Relaxed structures from a DFT study of CH3CH2CH adsorbed on Si-terminated TaSi2(10-12)

They can include metastable forms and reference structures, such as a clean host or a free molecule. Learned potentials proposed many of the starting structures, and made any amorphous part.

A slab (C3H6Si60Ta27), relaxed in rev-vdW-DF2 with the first 45 atoms held:
96
Lattice="14.3049 0 0 -4.6427 10.6756 0 0 0 25" pbc="T T F"
Si 10.787 1.638 6
Si 6.519 2.264 6.038
Si -0.298 5.197 6
Si 9.74 5.822 6.038
Si 2.923 8.755 6
Si -1.344 9.381 6.038
Si 13.721 0.529 6.488
Si 2.636 4.087 6.488
Si 5.857 7.646 6.488
Ta 8.317 0.564 6.88
Si 4.068 1.101 6.86
Ta 11.538 4.123 6.88
Si 7.289 4.66 6.86
Ta 0.454 7.681 6.88
Si 10.509 8.218 6.86
Ta 0.257 3.004 7.31
Ta 3.478 6.563 7.31
Ta 6.698 10.121 7.31
Ta 1.67 0.107 7.74
Ta 4.891 3.665 7.74
Ta 8.112 7.224 7.74
Si 9.069 3.049 7.759
Si -2.015 6.607 7.759
Si 1.205 10.166 7.759
Si 12.182 1.921 8.132
Si 1.098 5.48 8.132
Si 4.319 9.038 8.132
Si 6.761 2.045 8.581
Si 2.493 2.671 8.62
Si 9.981 5.604 8.581
Si 5.714 6.229 8.62
Si -1.103 9.162 8.581
Si 8.935 9.788 8.62
Si 9.695 0.936 9.069
Si -1.389 4.494 9.069
Si 1.831 8.053 9.069
Si 0.042 1.508 9.442
Si 3.263 5.067 9.442
Si 6.483 8.625 9.442
Ta 4.291 0.971 9.461
Ta 7.512 4.53 9.461
Ta 10.733 8.088 9.461
Ta 10.536 3.411 9.891
Ta -0.548 6.97 9.891
Ta 2.672 10.528 9.891
Ta 11.946 0.506 10.325
Si 5.05 3.443 10.31
Ta 0.866 4.072 10.297
Si 8.26 6.995 10.305
Ta 4.083 7.631 10.296
Si -2.808 10.557 10.337
Si 8.183 2.327 10.7
Si 11.406 5.881 10.691
Si 0.32 9.436 10.69
Si 9.189 9.564 11.149
Si 2.731 2.484 11.236
Si 12.793 3.057 11.171
Si 1.685 6.637 11.165
Si 4.917 10.191 11.167
Si 5.916 6.015 11.253
Si 5.652 1.359 11.709
Si 8.864 4.907 11.72
Si -2.222 8.468 11.696
Ta 3.507 4.979 12.025
Ta 6.72 8.512 12.027
Ta 0.346 1.357 12.06
Si 10.392 1.941 12.187
Si -0.69 5.492 12.216
Si 2.532 9.047 12.212
Ta 3.325 0.274 12.412
Ta 6.54 3.788 12.385
Ta 9.751 7.319 12.371
Ta 7.917 0.917 12.845
Ta 11.144 4.462 12.82
Ta 0.034 8.056 12.844
Si 1.106 3.851 12.932
Si 4.338 7.421 12.932
Si 12.28 0.231 13.009
Si 4.187 2.682 13.246
Si 7.355 6.203 13.24
Si 9.731 9.657 13.501
Si 12.734 2.613 13.588
Si 8.87 3.311 13.623
Si 1.712 6.256 13.574
Si -2.227 6.867 13.619
Si 4.989 9.839 13.576
Si 1.009 10.448 13.626
C 1.446 0.287 13.884
H -2.357 10.187 14.018
C 1.339 1.002 15.249
H 1.841 1.984 15.183
H 0.277 1.218 15.467
H 3.016 0.007 16.218
C 1.943 0.19 16.394
H -3.196 9.887 16.494
H 1.843 0.722 17.35

A slab (C3H6Si60Ta27), relaxed in rev-vdW-DF2 with the first 45 atoms held:
96
Lattice="14.3049 0 0 -4.6427 10.6756 0 0 0 25" pbc="T T F"
Si 10.787 1.638 6
Si 6.519 2.264 6.038
Si -0.298 5.197 6
Si 9.74 5.822 6.038
Si 2.923 8.755 6
Si -1.344 9.381 6.038
Si 13.721 0.529 6.488
Si 2.636 4.087 6.488
Si 5.857 7.646 6.488
Ta 8.317 0.564 6.88
Si 4.068 1.101 6.86
Ta 11.538 4.123 6.88
Si 7.289 4.66 6.86
Ta 0.454 7.681 6.88
Si 10.509 8.218 6.86
Ta 0.257 3.004 7.31
Ta 3.478 6.563 7.31
Ta 6.698 10.121 7.31
Ta 1.67 0.107 7.74
Ta 4.891 3.665 7.74
Ta 8.112 7.224 7.74
Si 9.069 3.049 7.759
Si -2.015 6.607 7.759
Si 1.205 10.166 7.759
Si 12.182 1.921 8.132
Si 1.098 5.48 8.132
Si 4.319 9.038 8.132
Si 6.761 2.045 8.581
Si 2.493 2.671 8.62
Si 9.981 5.604 8.581
Si 5.714 6.229 8.62
Si -1.103 9.162 8.581
Si 8.935 9.788 8.62
Si 9.695 0.936 9.069
Si -1.389 4.494 9.069
Si 1.831 8.053 9.069
Si 0.042 1.508 9.442
Si 3.263 5.067 9.442
Si 6.483 8.625 9.442
Ta 4.291 0.971 9.461
Ta 7.512 4.53 9.461
Ta 10.733 8.088 9.461
Ta 10.536 3.411 9.891
Ta -0.548 6.97 9.891
Ta 2.672 10.528 9.891
Ta 11.948 0.514 10.306
Si 5.046 3.443 10.308
Ta 0.864 4.078 10.305
Si 8.266 6.998 10.308
Ta 4.083 7.634 10.301
Si -2.816 10.556 10.31
Si 8.181 2.325 10.698
Si 11.404 5.873 10.694
Si 0.303 9.447 10.707
Si 12.781 3.09 11.186
Si 1.688 6.637 11.166
Si 9.15 9.578 11.234
Si 4.915 10.199 11.173
Si 2.701 2.465 11.26
Si 5.923 6.02 11.255
Si 5.654 1.365 11.703
Si 8.867 4.918 11.711
Si -2.198 8.457 11.731
Ta 0.289 1.411 12.017
Ta 3.514 4.968 12.015
Ta 6.735 8.528 12.021
Si 10.406 1.914 12.21
Si -0.704 5.502 12.211
Si 2.532 9.047 12.209
Ta 3.321 0.242 12.378
Ta 6.54 3.792 12.382
Ta 9.749 7.355 12.382
Ta 7.913 0.907 12.837
Ta 11.126 4.453 12.825
Si 1.131 3.827 12.94
Si 4.35 7.384 12.936
Ta 0.056 8.038 12.929
Si 12.235 0.243 12.954
Si 4.164 2.661 13.236
Si 7.38 6.229 13.233
Si -3.756 9.814 13.229
Si 12.715 2.595 13.584
Si 8.858 3.303 13.609
Si 1.763 6.237 13.555
Si 4.904 9.76 13.577
Si 0.993 10.476 13.618
Si -2.363 6.788 13.696
C -1.137 7.641 14.816
H -1.574 8.605 15.134
H -0.212 5.888 15.712
C -0.622 6.862 16.033
H 1.322 7.843 16.197
H -1.463 6.631 16.713
C 0.435 7.642 16.817
H 0.035 8.613 17.149
H 0.757 7.084 17.709

A slab (C3H6Si60Ta27), relaxed in rev-vdW-DF2 with the first 45 atoms held:
96
Lattice="14.3049 0 0 -4.6427 10.6756 0 0 0 25" pbc="T T F"
Si 10.787 1.638 6
Si 6.519 2.264 6.038
Si -0.298 5.197 6
Si 9.74 5.822 6.038
Si 2.923 8.755 6
Si -1.344 9.381 6.038
Si 13.721 0.529 6.488
Si 2.636 4.087 6.488
Si 5.857 7.646 6.488
Ta 8.317 0.564 6.88
Si 4.068 1.101 6.86
Ta 11.538 4.123 6.88
Si 7.289 4.66 6.86
Ta 0.454 7.681 6.88
Si 10.509 8.218 6.86
Ta 0.257 3.004 7.31
Ta 3.478 6.563 7.31
Ta 6.698 10.121 7.31
Ta 1.67 0.107 7.74
Ta 4.891 3.665 7.74
Ta 8.112 7.224 7.74
Si 9.069 3.049 7.759
Si -2.015 6.607 7.759
Si 1.205 10.166 7.759
Si 12.182 1.921 8.132
Si 1.098 5.48 8.132
Si 4.319 9.038 8.132
Si 6.761 2.045 8.581
Si 2.493 2.671 8.62
Si 9.981 5.604 8.581
Si 5.714 6.229 8.62
Si -1.103 9.162 8.581
Si 8.935 9.788 8.62
Si 9.695 0.936 9.069
Si -1.389 4.494 9.069
Si 1.831 8.053 9.069
Si 0.042 1.508 9.442
Si 3.263 5.067 9.442
Si 6.483 8.625 9.442
Ta 4.291 0.971 9.461
Ta 7.512 4.53 9.461
Ta 10.733 8.088 9.461
Ta 10.536 3.411 9.891
Ta -0.548 6.97 9.891
Ta 2.672 10.528 9.891
Ta 11.947 0.503 10.316
Si 5.051 3.445 10.31
Ta 0.868 4.081 10.3
Si 8.259 7.009 10.318
Ta 4.086 7.634 10.302
Si -2.818 10.558 10.31
Si 8.168 2.319 10.688
Si 11.403 5.881 10.692
Si 0.312 9.438 10.694
Si 2.707 2.461 11.249
Si 12.782 3.085 11.163
Si 1.692 6.641 11.162
Si 4.909 10.19 11.195
Si 5.915 6.028 11.289
Si 9.157 9.569 11.252
Si 5.638 1.36 11.716
Si 8.861 4.916 11.705
Si -2.223 8.48 11.72
Ta 0.298 1.415 12.025
Ta 3.499 4.969 12.032
Ta 6.71 8.506 12.006
Si 10.344 1.971 12.188
Si -0.684 5.511 12.197
Si 2.48 9.038 12.162
Ta 3.319 0.227 12.388
Ta 6.546 3.783 12.385
Ta 9.778 7.329 12.386
Ta 7.9 0.919 12.833
Ta 11.128 4.498 12.842
Ta 0.038 8.04 12.839
Si 12.253 0.608 12.926
Si 1.124 3.909 12.927
Si 4.301 7.495 12.961
Si 4.141 2.669 13.238
Si 7.406 6.2 13.259
Si -3.708 9.782 13.255
Si -1.26 2.968 13.595
Si 8.865 3.324 13.648
Si 1.795 6.342 13.583
Si -2.219 6.882 13.634
Si 1.001 10.434 13.63
Si 4.948 9.818 13.653
H 7.44 8.983 13.921
C 6.857 9.963 14.078
C 7.102 10.209 15.593
H 8.182 10.376 15.753
H 11.231 0.466 15.878
H 7.136 8.11 16.181
H 5.542 8.884 16.355
C 6.628 9.046 16.461
H 6.835 9.241 17.523

A slab (C3H6Si60Ta27), relaxed in rev-vdW-DF2 with the first 45 atoms held:
96
Lattice="14.3049 0 0 -4.6427 10.6756 0 0 0 25" pbc="T T F"
Si 10.787 1.638 6
Si 6.519 2.264 6.038
Si -0.298 5.197 6
Si 9.74 5.822 6.038
Si 2.923 8.755 6
Si -1.344 9.381 6.038
Si 13.721 0.529 6.488
Si 2.636 4.087 6.488
Si 5.857 7.646 6.488
Ta 8.317 0.564 6.88
Si 4.068 1.101 6.86
Ta 11.538 4.123 6.88
Si 7.289 4.66 6.86
Ta 0.454 7.681 6.88
Si 10.509 8.218 6.86
Ta 0.257 3.004 7.31
Ta 3.478 6.563 7.31
Ta 6.698 10.121 7.31
Ta 1.67 0.107 7.74
Ta 4.891 3.665 7.74
Ta 8.112 7.224 7.74
Si 9.069 3.049 7.759
Si -2.015 6.607 7.759
Si 1.205 10.166 7.759
Si 12.182 1.921 8.132
Si 1.098 5.48 8.132
Si 4.319 9.038 8.132
Si 6.761 2.045 8.581
Si 2.493 2.671 8.62
Si 9.981 5.604 8.581
Si 5.714 6.229 8.62
Si -1.103 9.162 8.581
Si 8.935 9.788 8.62
Si 9.695 0.936 9.069
Si -1.389 4.494 9.069
Si 1.831 8.053 9.069
Si 0.042 1.508 9.442
Si 3.263 5.067 9.442
Si 6.483 8.625 9.442
Ta 4.291 0.971 9.461
Ta 7.512 4.53 9.461
Ta 10.733 8.088 9.461
Ta 10.536 3.411 9.891
Ta -0.548 6.97 9.891
Ta 2.672 10.528 9.891
Ta 11.947 0.517 10.3
Si 5.047 3.439 10.311
Ta 0.864 4.073 10.306
Si 8.267 7.001 10.308
Ta 4.085 7.636 10.304
Si -2.818 10.557 10.306
Si 8.166 2.329 10.706
Si 11.402 5.884 10.698
Si 0.32 9.432 10.694
Si 2.708 2.463 11.235
Si 12.778 3.082 11.173
Si 1.697 6.649 11.186
Si 4.908 10.194 11.166
Si 5.922 6.023 11.261
Si 9.143 9.578 11.255
Si 5.664 1.341 11.73
Si 8.874 4.922 11.704
Si -2.217 8.476 11.711
Ta 0.293 1.411 12.021
Ta 3.51 4.969 12.018
Ta 6.736 8.526 12.015
Si 10.397 1.93 12.208
Si -0.678 5.473 12.211
Si 2.517 9.06 12.213
Ta 3.304 0.238 12.38
Ta 6.542 3.799 12.379
Ta 9.76 7.35 12.382
Ta 11.134 4.465 12.836
Ta 0.041 8.012 12.824
Si 12.214 0.269 12.934
Ta 7.92 0.917 12.928
Si 4.354 7.392 12.939
Si 1.15 3.803 12.954
Si 4.111 2.696 13.231
Si 7.385 6.219 13.237
Si -3.704 9.786 13.233
Si 12.768 2.645 13.576
Si 8.858 3.353 13.619
Si 1.632 6.156 13.585
Si -2.226 6.862 13.609
Si 5.001 9.812 13.561
Si 0.846 10.353 13.694
C 6.739 0.489 14.813
H 6.339 1.453 15.176
H 2.907 9.314 15.606
C 2.605 10.31 15.979
H 8.166 0.098 16.383
H 0.676 9.629 16.735
C 1.577 10.146 17.101
H 5.907 0.45 17.494
H 1.99 9.561 17.936

A slab (C3H6Si60Ta27), relaxed in rev-vdW-DF2 with the first 45 atoms held:
96
Lattice="14.3049 0 0 -4.6427 10.6756 0 0 0 25" pbc="T T F"
Si 10.787 1.638 6
Si 6.519 2.264 6.038
Si -0.298 5.197 6
Si 9.74 5.822 6.038
Si 2.923 8.755 6
Si -1.344 9.381 6.038
Si 13.721 0.529 6.488
Si 2.636 4.087 6.488
Si 5.857 7.646 6.488
Ta 8.317 0.564 6.88
Si 4.068 1.101 6.86
Ta 11.538 4.123 6.88
Si 7.289 4.66 6.86
Ta 0.454 7.681 6.88
Si 10.509 8.218 6.86
Ta 0.257 3.004 7.31
Ta 3.478 6.563 7.31
Ta 6.698 10.121 7.31
Ta 1.67 0.107 7.74
Ta 4.891 3.665 7.74
Ta 8.112 7.224 7.74
Si 9.069 3.049 7.759
Si -2.015 6.607 7.759
Si 1.205 10.166 7.759
Si 12.182 1.921 8.132
Si 1.098 5.48 8.132
Si 4.319 9.038 8.132
Si 6.761 2.045 8.581
Si 2.493 2.671 8.62
Si 9.981 5.604 8.581
Si 5.714 6.229 8.62
Si -1.103 9.162 8.581
Si 8.935 9.788 8.62
Si 9.695 0.936 9.069
Si -1.389 4.494 9.069
Si 1.831 8.053 9.069
Si 0.042 1.508 9.442
Si 3.263 5.067 9.442
Si 6.483 8.625 9.442
Ta 4.291 0.971 9.461
Ta 7.512 4.53 9.461
Ta 10.733 8.088 9.461
Ta 10.536 3.411 9.891
Ta -0.548 6.97 9.891
Ta 2.672 10.528 9.891
Ta 11.956 0.509 10.299
Si 5.047 3.442 10.309
Ta 0.864 4.071 10.297
Si 8.276 7.007 10.325
Ta 4.087 7.631 10.303
Si -2.808 10.562 10.31
Si 8.178 2.326 10.695
Si 11.398 5.887 10.698
Si 0.313 9.439 10.698
Si 12.77 3.082 11.165
Si 5.924 6.014 11.241
Si 1.699 6.645 11.175
Si 4.91 10.205 11.174
Si 2.706 2.459 11.25
Si 9.147 9.554 11.29
Si 5.647 1.366 11.714
Si 8.866 4.926 11.713
Si -2.253 8.478 11.768
Ta 0.278 1.426 12.013
Ta 3.513 4.966 12.024
Ta 6.716 8.53 12.02
Si 10.389 1.92 12.207
Si -0.65 5.459 12.158
Si 2.544 9.038 12.212
Ta 3.331 0.23 12.385
Ta 6.546 3.789 12.381
Ta 9.775 7.327 12.49
Ta 7.909 0.92 12.839
Ta 11.135 4.462 12.833
Ta 0.05 8.025 12.842
Si 12.197 0.275 12.925
Si 1.143 3.817 12.941
Si 4.36 7.377 12.948
Si 4.138 2.661 13.246
Si 7.327 6.22 13.244
Si -3.708 9.929 13.284
Si 12.782 2.656 13.577
Si 8.869 3.319 13.62
Si 1.686 6.198 13.579
Si -2.138 6.749 13.608
Si 4.881 9.756 13.579
Si 1.004 10.429 13.608
C 10.105 8.572 14.459
H -3.253 8.366 15.004
H 8.037 8.924 15.007
C 8.991 8.68 15.502
H 8.843 7.688 15.967
H 14.026 0.05 16.146
C 9.293 9.718 16.585
H -4.064 9.493 17.097
H 8.495 9.745 17.343
